Relaxed structures: P-6m2 NbN(10-10) on R-3m LaCuO2(01-12)

8 cells of NbN(10-10) on 3 of LaCuO2(01-12), with [1-210] along [01-1-1]; the film is strained by +2.7% and +0.0% in the plane and −0.7% along its normal. The learned potential PET-MAD placed the film on the substrate, for up to three pairs of terminations. DFT then relaxed up to 6 Å on each side of the interface, with the rest of the substrate held and the rest of the film rigid, and the same atoms of each slab alone.

The interface (18 Cu, 18 La, 40 N, 40 Nb and 36 O atoms), relaxed in r2SCAN+rVV10:
152
Lattice="0 6.0539 0 -11.4957 0 0 0 0 43.2" pbc="T T F"
O -11.492 4.649 7.238
O -7.66 4.649 7.238
O -3.828 4.649 7.238
La -9.576 5.849 7.722
La -5.744 5.849 7.722
La -1.912 5.849 7.722
Cu -11.489 2.964 7.814
Cu -7.657 2.964 7.814
Cu -3.825 2.964 7.814
O -11.491 1.242 8.317
O -7.659 1.242 8.317
O -3.827 1.242 8.317
O -9.575 5.856 10.072
O -5.743 5.856 10.072
O -1.911 5.856 10.072
La -7.663 1.182 10.716
La -3.832 1.182 10.716
La 0 1.182 10.716
Cu -9.576 4.185 10.741
Cu -5.744 4.185 10.741
Cu -1.912 4.185 10.741
O -9.579 2.508 11.386
O -5.747 2.508 11.386
O -1.915 2.508 11.386
O -7.664 1.064 13.15
O -3.832 1.064 13.15
O 0 1.064 13.15
La -9.58 2.416 13.807
La -5.748 2.416 13.807
La -1.916 2.416 13.807
Cu -7.664 5.443 13.807
Cu -3.832 5.443 13.807
Cu 0 5.443 13.807
O -7.664 3.768 14.465
O -3.832 3.768 14.465
O 0 3.768 14.465
O -9.58 2.276 16.239
O -5.748 2.276 16.239
O -1.916 2.276 16.239
Cu -9.58 0.602 16.896
Cu -5.748 0.602 16.896
Cu -1.916 0.602 16.896
La -7.664 3.629 16.896
La -3.832 3.629 16.896
La 0 3.629 16.896
O -9.58 4.981 17.554
O -5.748 4.981 17.554
O -1.916 4.981 17.554
O -7.734 3.324 19.281
O -3.764 3.325 19.281
O -0.002 3.451 19.297
Cu -7.681 1.582 19.643
Cu -3.818 1.582 19.642
Cu -0.002 1.727 19.67
La -9.555 4.761 19.956
La -1.944 4.763 19.958
La -5.749 4.389 20.222
O -0.002 0.075 20.312
O -7.554 6.011 20.38
O -3.946 6.011 20.38
O -5.757 2.287 22.014
O -9.512 5.354 22.345
O -1.991 5.366 22.352
O -5.75 5.271 22.527
La -7.581 0.727 22.638
La -3.922 0.729 22.638
La -0.001 0.675 22.648
Cu -2.157 3.835 23.33
Cu -9.293 3.858 23.375
Cu -5.763 3.484 23.453
O -9.79 2.044 23.553
O -1.718 2.031 23.558
N -0.011 0.532 25.225
N -8.531 0.56 25.283
N -5.762 0.634 25.254
N -2.992 0.56 25.281
N -8.574 3.694 25.274
N -5.761 3.653 25.311
N -2.947 3.696 25.267
N -0.014 3.707 25.251
Nb -10.057 2.104 25.668
Nb -1.466 2.104 25.666
Nb -7.183 2.13 25.922
Nb -4.337 2.132 25.922
Nb -10.07 5.146 25.893
Nb -1.453 5.144 25.888
Nb -7.193 5.174 25.936
Nb -4.328 5.173 25.935
N -8.639 2.127 27.593
N -5.761 2.133 27.635
N -2.884 2.127 27.593
N -0.013 2.119 27.553
N -8.641 5.156 27.637
N -5.761 5.16 27.643
N -2.881 5.156 27.635
N -0.014 5.154 27.615
Nb -10.076 0.63 28.421
Nb -1.446 0.63 28.42
Nb -10.077 3.626 28.422
Nb -1.445 3.626 28.421
Nb -7.203 0.62 28.459
Nb -4.32 0.62 28.459
Nb -7.203 3.639 28.458
Nb -4.32 3.639 28.457
N -8.635 0.617 30.136
N -5.761 0.617 30.136
N -2.887 0.617 30.136
N -0.013 0.617 30.136
N -8.635 3.644 30.136
N -5.761 3.644 30.136
N -2.887 3.644 30.136
N -0.013 3.644 30.136
Nb -10.072 2.13 30.975
Nb -7.198 2.13 30.975
Nb -4.324 2.13 30.975
Nb -1.451 2.13 30.975
Nb -10.072 5.157 30.975
Nb -7.198 5.157 30.975
Nb -4.324 5.157 30.975
Nb -1.451 5.157 30.975
N -8.638 2.129 32.672
N -5.764 2.129 32.672
N -2.89 2.129 32.672
N -0.016 2.129 32.672
N -8.638 5.156 32.672
N -5.764 5.156 32.672
N -2.89 5.156 32.672
N -0.016 5.156 32.672
Nb -10.073 0.616 33.52
Nb -7.199 0.616 33.52
Nb -4.325 0.616 33.52
Nb -1.451 0.616 33.52
Nb -10.073 3.643 33.52
Nb -7.199 3.643 33.52
Nb -4.325 3.643 33.52
Nb -1.451 3.643 33.52
N -8.637 0.614 35.213
N -5.763 0.614 35.213
N -2.889 0.614 35.213
N -0.015 0.614 35.213
N -8.637 3.641 35.213
N -5.763 3.641 35.213
N -2.889 3.641 35.213
N -0.015 3.641 35.213
Nb -10.073 2.128 36.001
Nb -7.199 2.128 36.001
Nb -4.325 2.128 36.001
Nb -1.451 2.128 36.001
Nb -10.073 5.155 36.001
Nb -7.199 5.155 36.001
Nb -4.325 5.155 36.001
Nb -1.451 5.155 36.001

The strained slab of P-6m2 NbN(10-10) alone (40 N and 40 Nb atoms), relaxed in r2SCAN+rVV10:
80
Lattice="0 6.0539 0 -11.4957 0 0 0 0 24" pbc="T T F"
N -8.638 0.626 6.675
N -5.764 0.626 6.675
N -2.89 0.626 6.675
N -0.016 0.626 6.675
N -8.638 3.654 6.675
N -5.764 3.654 6.675
N -2.89 3.654 6.675
N -0.016 3.654 6.675
Nb -10.075 2.14 7.244
Nb -7.201 2.14 7.244
Nb -4.327 2.14 7.244
Nb -1.453 2.14 7.244
Nb -10.075 5.167 7.244
Nb -7.201 5.167 7.244
Nb -4.327 5.167 7.244
Nb -1.453 5.167 7.244
N -8.638 2.14 9.003
N -5.764 2.14 9.003
N -2.89 2.14 9.003
N -0.016 2.14 9.003
N -8.638 5.167 9.003
N -5.764 5.167 9.003
N -2.89 5.167 9.003
N -0.016 5.167 9.003
Nb -10.075 0.626 9.827
Nb -7.201 0.627 9.827
Nb -4.327 0.627 9.827
Nb -1.453 0.627 9.827
Nb -10.075 3.654 9.827
Nb -7.201 3.654 9.827
Nb -4.327 3.654 9.827
Nb -1.453 3.654 9.827
N -8.638 0.626 11.523
N -5.764 0.626 11.523
N -2.89 0.626 11.523
N -0.016 0.626 11.523
N -8.638 3.654 11.523
N -5.764 3.654 11.523
N -2.89 3.654 11.523
N -0.016 3.654 11.523
Nb -10.075 2.14 12.363
Nb -7.201 2.14 12.363
Nb -4.327 2.14 12.363
Nb -1.453 2.14 12.363
Nb -10.075 5.167 12.363
Nb -7.201 5.167 12.363
Nb -4.327 5.167 12.363
Nb -1.453 5.167 12.363
N -8.641 2.139 14.059
N -5.767 2.139 14.059
N -2.893 2.139 14.059
N -0.019 2.139 14.059
N -8.641 5.166 14.059
N -5.767 5.166 14.059
N -2.893 5.166 14.059
N -0.019 5.166 14.059
Nb -10.076 0.625 14.907
Nb -7.202 0.625 14.907
Nb -4.328 0.625 14.907
Nb -1.454 0.625 14.907
Nb -10.076 3.653 14.907
Nb -7.202 3.653 14.907
Nb -4.328 3.653 14.907
Nb -1.454 3.653 14.907
N -8.64 0.624 16.6
N -5.766 0.624 16.6
N -2.892 0.624 16.6
N -0.018 0.624 16.6
N -8.64 3.651 16.6
N -5.766 3.651 16.6
N -2.892 3.651 16.6
N -0.018 3.651 16.6
Nb -10.075 2.138 17.388
Nb -7.202 2.138 17.388
Nb -4.328 2.138 17.388
Nb -1.454 2.138 17.388
Nb -10.075 5.165 17.388
Nb -7.202 5.165 17.388
Nb -4.328 5.165 17.388
Nb -1.454 5.165 17.388
